Relaxed structures: amorphous Si51K28Na16Li5 oxide

A learned potential made each cell by melting and quenching, and DFT then relaxed it at 0 K.

A cell of the glass, with its volume free (K13Li2Na7O57Si23), relaxed in r2SCAN+rVV10:
102
Lattice="11.701 0 0 0 11.701 0 0 0 11.701" pbc="T T T"
K 10.631 1.881 0.152
O 10.137 7.233 0.344
Na 3.236 6.912 0.571
K 6.359 8.097 0.596
Si 10.172 5.6 0.691
Si 0.055 7.356 0.821
O 7.171 0.843 0.907
O 3.856 4.737 0.927
O 0.128 5.675 0.944
O 1.527 1.326 0.971
Na 6.103 4.198 1.136
K 0.524 10.736 1.504
O 3.814 8.713 1.773
O 8.762 2.738 1.893
K 4.311 0.581 2.077
K 1.541 3.706 2.149
O 9.505 5.201 2.089
Si 7.487 1.746 2.218
O 11.613 8.048 2.297
O 6.172 2.493 2.679
Si 9.397 3.798 3.031
O 8.126 0.689 3.315
Si 3.383 8.937 3.27
O 2.682 10.438 3.441
O 10.838 3.316 3.542
O 2.098 7.903 3.766
Si 0.503 8.232 3.788
O 5.731 11.137 3.869
O 0.743 0.575 4.035
K 8.349 6.753 4.051
O 8.332 4.174 4.153
O 0.269 9.777 4.223
O 4.541 8.568 4.332
Na 10.186 11.543 4.284
Si 7.144 11.562 4.35
Si 1.497 10.955 4.51
Li 0.104 2.165 4.734
Na 6.409 3.266 4.772
O 11.355 7.265 4.805
O 8.261 10.529 4.969
O 7 8.541 5.545
O 6.977 0.944 5.664
Si 5.363 8.381 5.727
O 5.176 6.735 5.919
K 2.456 6.466 6.021
O 2.011 10.813 5.992
O 9.806 9.029 6.063
K 9.741 4.055 6.214
K 4.367 0.103 6.266
Si 10.829 7.763 6.315
Si 8.185 9.435 6.329
O 9.54 0.999 6.511
O 5.377 4.182 6.638
O 0.093 2.347 6.715
Si 7.99 0.604 6.883
O 7.467 5.803 6.879
O 9.877 6.556 6.895
O 4.834 9.3 6.891
Si 5.811 5.668 6.991
Na 0.199 10.276 7.077
O 0.369 8.08 7.219
O 7.884 10.753 7.385
Si 10.751 1.517 7.555
Na 2.708 9.291 7.554
Si 8.463 6.75 7.74
Li 5.717 2.845 7.849
O 8.129 8.331 7.757
O 7.512 1.692 8.026
K 2.194 3.197 8.222
O 11.152 0.172 8.352
O 2.949 7.096 8.379
O 5.508 6.226 8.486
O 4.4 1.78 8.585
O 9.942 2.491 8.643
K 6.082 9.437 9.117
Si 8.445 2.279 9.249
O 8.652 6.2 9.247
O 1.361 10.275 9.177
Si 4.133 6.628 9.343
Na 1.115 7.93 9.349
O 7.819 3.709 9.643
Si 0.383 11.428 9.694
O 1.134 1.202 9.974
O 3.67 5.147 9.965
Si 4.733 1.542 10.114
K 9.598 9.181 10.131
O 5.973 0.515 10.306
O 8.484 1.177 10.422
Si 8.248 5.108 10.419
O 4.512 7.669 10.498
O 4.979 2.977 10.923
O 11.155 11.095 10.934
O 3.53 0.81 10.991
O 2.376 3.199 10.973
Si 7.343 0.182 11.146
O 9.732 4.704 11.12
K 3.124 9.783 11.143
O 7.6 10.335 11.129
Si 2.095 1.6 11.234
Si 3.758 4.093 11.186
O 7.284 5.642 11.53
O 1.134 8.013 11.611

A cell of the glass, with its volume free (K12Li3Na7O55Si22), relaxed in r2SCAN+rVV10:
99
Lattice="11.3212 0 0 0 11.3212 0 0 0 11.3212" pbc="T T T"
Na 5.068 0.507 0.23
O 0.818 3.502 0.189
Na 9.924 4.3 0.464
Si 7.675 7.425 0.484
O 3.172 7.92 0.474
Si 1.698 7.105 0.658
O 6.989 10.626 0.776
O 2.202 5.579 0.876
O 6.188 7.824 0.94
O 4.06 2.267 1.098
O 8.212 6.014 1.145
O 0.694 0.175 1.173
Si 10.399 0.556 1.213
O 8.696 8.563 1.164
Si 1.304 4.319 1.441
K 4.74 5.748 1.434
Si 8.077 9.988 1.749
O 2.886 10.176 1.776
O 10.231 1.998 1.886
Na 6.164 3.015 1.898
Si 3.043 8.553 2.016
O 9.516 10.769 1.959
O 0.024 5.018 2.232
O 1.52 7.847 2.18
O 8.371 3.722 2.255
Si 1.758 11.185 2.396
Li 5.799 8.677 2.536
Si 3.433 2.466 2.553
O 2.257 3.653 2.575
Si 7.959 5.295 2.609
O 2.483 1.158 2.973
Si 9.254 2.584 3.087
O 4.102 8.088 3.08
O 6.515 5.371 3.239
O 7.47 9.611 3.227
O 9.214 5.815 3.549
O 0.856 10.413 3.497
K 10.337 8.358 3.564
O 4.529 2.821 3.656
Si 10.659 5.014 3.739
O 8.416 1.506 3.816
O 10.28 3.442 4.05
Li 5.438 4.242 4.633
Na 5.494 6.86 4.799
K 2.211 7.006 4.801
O 5.532 10.02 4.826
O 0.142 5.652 4.914
Si 7.185 9.552 4.888
K 6.23 1.295 4.955
O 2.868 10.354 5.008
Si 1.226 10.576 5.108
K 1.672 3.283 5.238
O 7.287 8.041 5.386
O 0.691 0.634 5.629
Na 9.654 0.738 5.597
O 4.083 5.283 5.705
Si 4.222 9.92 5.742
O 7.981 10.61 5.747
O 0.635 9.209 5.799
O 6.89 3.942 5.964
K 8.868 6.009 6.238
O 4.108 8.388 6.327
O 4.301 10.927 7.038
Si 3.818 4.973 7.246
Si 6.473 3.474 7.394
Si 0.472 8.801 7.435
O 6.41 1.797 7.518
O 10.567 7.807 7.639
O 2.469 4.269 7.701
O 1.919 7.907 7.722
K 1.627 1.237 7.82
Si 3.524 7.919 7.795
K 8.207 9.03 7.777
O 5.048 4.074 7.932
O 4.089 6.442 8.145
O 0.541 10.106 8.343
Si 4.454 10.65 8.636
O 7.445 3.924 8.667
Si 6.851 0.94 8.825
K 0.496 5.593 8.763
O 8.457 0.743 8.911
O 4.136 9.031 8.857
O 10.824 2.154 8.976
O 6.095 10.81 8.954
Na 6.157 6.031 9.481
O 3.62 0.271 9.591
Si 9.585 1.629 9.765
O 6.374 1.886 10.077
K 3.684 3.348 10.128
Si 7.208 3.331 10.205
O 7.74 7.567 10.201
K 10.101 8.968 10.188
K 1.9 9.779 10.418
Na 1.069 1.597 10.62
O 8.726 2.814 10.587
O 10.068 0.572 10.949
O 0.609 7.356 10.895
Li 6.358 9.232 10.88
O 6.375 4.301 11.115

A cell of the glass, with its volume free (K13Li2Na7O57Si23), relaxed in r2SCAN+rVV10:
102
Lattice="11.7187 0 0 0 11.7187 0 0 0 11.7187" pbc="T T T"
O 2.318 11.232 0.164
O 7.404 11.158 0.374
Na 4.417 6.156 0.48
O 0.343 7.431 0.452
O 2.501 5.064 0.566
O 8.514 4.063 0.897
Na 3.458 3.107 0.992
Si 8.982 5.615 1.249
O 5.402 8.018 1.238
O 7.547 6.401 1.296
O 5.943 1.326 1.466
O 7.887 8.94 1.792
Si 7.915 10.579 1.834
O 4.308 10.966 1.759
Si 2.688 11.339 1.757
Si 6.796 7.716 1.904
Na 6.184 3.679 1.975
O 2.62 1.232 2.127
O 9.298 11.124 2.342
O 10.046 5.731 2.398
Si 5.393 0.201 2.52
K 0.969 5.628 2.493
O 1.911 10.403 2.757
K 11.108 9.225 2.913
O 6.657 10.977 2.912
O 3.981 3.327 3.134
K 11.213 1.088 3.275
Si 3.289 1.958 3.522
O 6.546 7.366 3.51
K 4.227 8.849 3.523
O 4.617 0.86 3.788
O 7.074 4.651 3.83
Si 6.745 6.048 4.454
O 2.215 1.869 4.683
K 9.697 4.587 4.692
K 8.438 11.022 4.863
Na 2.085 11.336 4.933
O 11.522 10.959 5.056
K 5.65 2.963 5.305
O 9.858 8.452 5.294
O 5.404 5.941 5.43
O 7.987 6.477 5.484
O 10.378 2.287 5.68
Si 8.539 7.865 6.093
O 7.764 1.564 6.157
O 7.388 9.008 6.208
Na 0.797 2.358 6.323
O 4.779 8.444 6.334
O 0.302 7.191 6.495
Si 9.282 1.624 6.642
Si 11.252 11.071 6.603
Si 4.907 6.796 6.73
Si 10.819 8.167 6.7
O 3.362 11.429 6.927
O 9.835 0.058 7.036
Si 6.139 8.783 7.282
O 0.749 0.194 7.352
O 11.26 9.602 7.36
O 3.635 6.257 7.46
O 9.398 7.648 7.48
K 7.579 4.574 7.558
O 6.273 7.135 7.645
K 2.31 8.624 7.56
K 5.868 0.575 7.923
Si 2.275 0.107 7.966
O 9.273 2.281 8.172
O 10.142 4.817 8.238
Na 0.474 5.745 8.189
Li 3.668 4.616 8.347
O 6.113 9.753 8.492
O 2.367 1.598 8.729
O 0.067 2.818 8.821
O 5.231 3.68 8.808
Si 10.226 3.403 8.893
O 2.239 10.803 9.273
O 2.267 5.057 9.52
Li 3.485 6.587 9.57
Si 1.13 2.041 9.733
K 9.46 0.059 9.914
O 11.546 7.309 9.863
K 7.582 7.255 10.026
Na 4.157 2.166 10.112
O 5.245 6.012 10.145
O 7.397 4.367 10.198
Si 5.676 4.461 10.178
O 0.475 0.669 10.371
O 2.428 8.087 10.361
O 9.777 3.215 10.46
O 5.525 0.55 10.581
Si 1.356 11.022 10.621
Si 0.921 8.212 10.786
O 0.361 9.769 10.848
O 1.787 2.901 10.933
K 4.731 9.691 10.865
Si 1.769 4.606 10.964
Si 8.315 3.409 11.136
O 0.145 4.941 11.136
Si 11.168 6.386 11.194
O 7.751 1.897 11.32
O 5.222 3.707 11.535
O 9.612 6.258 11.541
Si 6.572 0.836 11.708

A cell of the glass, with its volume free (K12Li2Na8O57Si23), relaxed in r2SCAN+rVV10:
102
Lattice="11.6044 0 0 0 11.6044 0 0 0 11.6044" pbc="T T T"
Si 8.441 0.438 0.117
O 6.858 6.21 0.164
O 8.028 8.591 0.199
Si 9.583 9.189 0.18
Si 10.822 2.313 0.326
O 9.221 1.821 0.373
O 9.441 10.809 0.4
Si 5.571 0.225 0.659
Si 5.256 6.248 0.717
O 4.853 1.653 0.865
O 7.132 0.334 1.055
K 8.438 4.37 1.11
O 10.56 8.542 1.215
Si 3.256 1.782 1.27
O 5.207 4.803 1.474
O 4.943 7.561 1.531
O 4.851 10.68 1.532
O 2.329 9.661 1.553
O 11.472 2.191 1.846
O 3.053 3.26 1.867
K 0.644 4.972 1.954
Na 6.417 9.115 2.13
O 2.919 0.595 2.322
Si 3.353 10.601 2.289
Si 4.113 4.322 2.602
Na 2.825 7.637 2.671
Na 9.238 7.768 2.873
K 11.5 10.196 2.992
O 9.863 5.772 3.135
O 9.728 0.819 3.19
Si 10.833 2.01 3.319
O 3.292 5.484 3.271
O 7.191 1.859 3.649
O 5.054 3.4 3.586
O 7.597 4.436 3.723
O 10.028 3.316 3.793
O 3.791 10.043 3.763
O 7.681 10.962 3.865
O 7.351 8.354 3.972
Si 9.205 4.743 4.145
Si 8.366 0.818 4.155
Si 6.573 3.259 4.244
O 0.42 1.756 4.384
O 1.84 8.441 4.685
Si 8.089 9.567 4.698
O 1.64 11.1 4.694
K 4.961 7.516 4.814
O 9.676 9.443 4.863
Si 2.631 9.787 5
K 5.358 0.12 5.332
Si 1.591 1.011 5.307
Li 4.256 3.064 5.413
O 2.982 1.745 5.513
O 8.83 1.142 5.633
K 11.038 7.168 5.561
O 9.276 4.959 5.721
O 6.235 3.284 5.801
Na 10.337 2.991 6.056
O 7.327 9.94 6.135
O 3.426 9.933 6.367
Na 10.249 11.203 6.394
Na 7.237 5.281 6.576
O 0.85 0.74 6.755
O 6.163 7.976 7.379
O 0.395 3.313 7.472
Si 7.111 9.293 7.578
K 8.013 2.449 7.717
Si 0.288 1.787 7.928
K 3.476 0.224 8.037
K 1.705 8.647 8.039
O 10.83 7.491 8.181
O 8.56 8.937 8.212
O 10.448 1.217 8.263
Li 2.002 3.585 8.335
O 6.17 5.554 8.51
O 6.406 10.422 8.5
Si 5.623 7.02 8.633
O 5.896 1.413 8.737
O 4.003 7.207 8.76
Si 9.647 8.033 9.037
O 1.488 1.7 9.113
O 2.712 4.882 9.276
Si 6.439 0.131 9.455
K 11.551 5.274 9.454
Na 10.354 11.254 9.715
Si 3.11 6.29 9.888
O 8.761 6.919 9.925
O 6.259 7.909 9.916
K 4.997 3.606 9.972
O 7.949 0.311 10.154
O 10.161 9.073 10.24
O 1.643 10.865 10.176
O 1.956 7.249 10.42
Si 1.423 0.795 10.496
O 5.468 11.317 10.728
Si 7.477 7.373 10.831
O 4.293 6.04 11.031
K 3.921 9.118 10.971
O 11.533 1.087 11.114
O 2.475 1.566 11.483
O 10.888 3.806 11.47
Na 0.947 8.953 11.477

A cell of the glass, with its volume free (K13Li2Na7O57Si23), relaxed in r2SCAN+rVV10:
102
Lattice="11.5948 0 0 0 11.5948 0 0 0 11.5948" pbc="T T T"
O 8.098 7.807 0.073
K 3.636 3.922 0.25
O 1.287 6.314 0.208
O 3.229 0.907 0.28
Si 0.462 7.649 0.325
K 10.909 4.594 0.595
O 1.092 2.124 1.083
O 10.597 7.522 1.099
Si 2.976 9.049 1.175
O 1.366 8.704 1.256
O 5.506 0.272 1.394
O 9.103 0.771 1.36
Na 5.694 6.641 1.449
Si 9.008 7.707 1.478
Si 3.855 0.241 1.599
O 3.982 8.008 1.79
O 3.089 10.483 2.014
K 11.053 10.526 2.026
Na 7.631 10.777 1.966
O 8.928 3.74 2.131
Na 10.751 2.256 2.217
O 8.41 6.359 2.226
O 8.743 8.949 2.427
O 4.963 4.815 2.661
K 2.39 6.08 2.693
Si 5.691 0.987 2.943
O 0.348 4.372 2.899
O 4.007 1.071 3.037
O 6.267 2.492 2.969
Si 8.696 4.968 3.087
Si 5.886 3.977 3.637
K 1.894 2.466 3.676
O 6.467 11.515 3.81
O 11.052 0.645 3.907
O 7.317 4.729 4.006
K 8.679 1.735 4.251
Si 11.515 5.012 4.285
O 9.818 5.287 4.259
K 6.798 8.534 4.407
O 0.681 6.339 4.739
K 3.072 10.284 4.712
K 10.486 8.099 4.931
O 5.262 3.617 5.133
Si 0.039 0.513 5.382
O 0.232 3.825 5.419
O 1.623 0.602 5.518
Li 6.231 11.525 5.657
O 11.182 10.63 6.08
O 6.725 1.585 6.192
O 5.194 10.105 6.291
O 10.792 1.576 6.371
Na 8.433 5.292 6.354
Si 5.889 2.886 6.474
O 8.276 7.803 6.454
Si 11.235 3.122 6.768
K 2.353 5.275 6.872
O 9.98 3.912 7.326
O 6.702 3.954 7.477
O 4.676 2.74 7.637
O 5.145 7.746 7.61
Si 10.848 10.173 7.581
K 2.702 0.735 7.749
O 0.975 2.947 7.73
Si 5.427 9.367 7.662
Si 8.328 8.658 7.775
O 11.421 8.682 7.787
O 9.246 10.03 7.755
O 6.943 9.446 8.248
K 8.61 1.879 8.287
O 4.786 5.361 8.435
Si 5.43 3.879 8.644
O 0.966 6.516 8.669
O 11.431 11.143 8.756
Na 10.476 5.355 8.95
O 2.108 9 8.893
O 4.507 9.939 8.929
Si 5.15 6.814 8.957
Si 0.759 8.033 8.965
O 8.761 7.801 9.12
Si 1.375 3.271 9.316
O 2.747 4.079 9.431
Si 3.453 8.986 9.764
O 6.483 6.829 9.869
O 4.004 7.46 9.913
O 1.693 1.754 9.963
O 0.198 4.019 10.031
K 5.29 0.86 10.117
O 5.836 3.446 10.102
Li 1.546 5.512 10.126
Si 8.079 6.852 10.29
Na 7.905 9.82 10.304
Si 11.111 11.449 10.316
O 10.291 1.288 10.496
O 8.739 5.452 10.506
O 0.143 8.355 10.464
O 7.695 0.48 10.618
O 9.896 10.599 11.04
O 3.327 9.575 11.248
O 0.83 11.388 11.273
Si 9.074 0.519 11.397
Si 1.617 1.239 11.505
Na 7.738 3.642 11.57

A cell of the glass, with its volume free (K12Li3Na7O57Si23), relaxed in r2SCAN+rVV10:
102
Lattice="11.4313 0 0 0 11.4313 0 0 0 11.4313" pbc="T T T"
O 10.708 6.611 0.065
O 1.793 5.711 0.22
O 3.057 3.498 0.684
Si 1.626 9.677 0.971
O 4.622 0.585 1.127
O 1.212 8.098 1.101
O 0.311 1.886 1.336
K 9.101 2.478 1.329
K 4.011 7.319 1.426
Si 7.26 8.209 1.414
Na 9.558 10.475 1.393
Na 5.108 2.785 1.467
O 6.58 6.718 1.703
O 3.048 9.88 1.723
O 0.527 10.631 1.694
O 7.226 4.136 1.955
O 8.732 8.385 2.027
O 6.208 9.275 2.149
Si 3.763 11.317 2.234
Si 0.802 0.746 2.29
Na 10.634 7.399 2.28
K 1.262 4.022 2.415
O 2.416 0.763 2.639
Si 6.565 5.388 2.646
O 9.007 0.509 2.972
O 4.954 5.068 3.012
O 4.589 10.846 3.571
Si 5.678 9.601 3.664
O 0.131 0.763 3.78
O 4.727 2.46 3.764
O 4.752 8.269 4.045
O 7.213 5.896 4.086
Si 9.95 0.633 4.239
Si 4.567 3.954 4.19
O 11.226 8.257 4.202
Na 8.843 9.068 4.252
K 6.906 1.51 4.496
O 2.931 4.134 4.556
Li 0.28 10.056 4.57
O 0.869 5.838 4.756
O 6.72 9.936 4.807
O 9.553 2.017 5.092
K 2.299 1.569 5.213
O 9.991 10.803 5.232
O 3.341 6.471 5.306
Si 0.066 7.192 5.329
Si 2.249 5.319 5.435
O 5.527 4.431 5.465
Si 4.436 7.617 5.489
Si 6.612 5.654 5.578
O 10.104 6.646 5.972
O 1.581 10.372 5.977
O 5.807 6.993 6.111
K 4.663 11.114 6.333
O 3.666 8.694 6.434
O 1.053 7.784 6.535
Si 10.203 2.433 6.553
O 7.851 5.304 6.552
O 10.147 4.064 6.683
Si 2.073 9.072 6.745
Li 11.145 11.082 6.696
O 0.179 1.75 6.762
O 1.912 4.778 6.932
Si 9.444 5.521 6.988
K 7.988 10.842 6.981
O 5.984 1.763 7.285
O 3.407 2.675 7.611
O 9.136 1.877 7.709
Si 2.926 4.164 8.042
O 4.194 5.161 8.14
Na 7.397 3.492 8.162
O 10.411 10.112 8.153
Si 4.808 1.953 8.344
O 2.14 9.409 8.33
K 1.619 0.546 8.436
O 9.647 5.974 8.48
Na 10.862 7.909 8.511
O 4.23 0.627 9.004
Si 9.222 1.529 9.333
O 6.582 5.47 9.282
Si 5.187 4.802 9.419
O 8.478 0.043 9.54
O 5.21 3.149 9.465
O 2.25 4.119 9.555
K 11.052 4.202 9.647
Si 10.034 10.696 9.59
O 10.705 0.845 9.719
Na 5.898 7.569 9.727
Si 2.454 8.839 9.812
O 1.308 7.619 9.934
O 8.787 2.807 10.138
O 3.918 8.458 10.207
O 4.308 5.351 10.714
K 5.798 10.687 10.717
O 10.188 9.717 10.818
O 1.83 10.025 10.821
Si 2.877 4.619 11.048
K 2.605 1.318 11.067
K 8.297 5.362 11.059
Li 9.296 8.201 11.293
O 7.306 8.381 11.257
Si 0.805 6.988 11.351
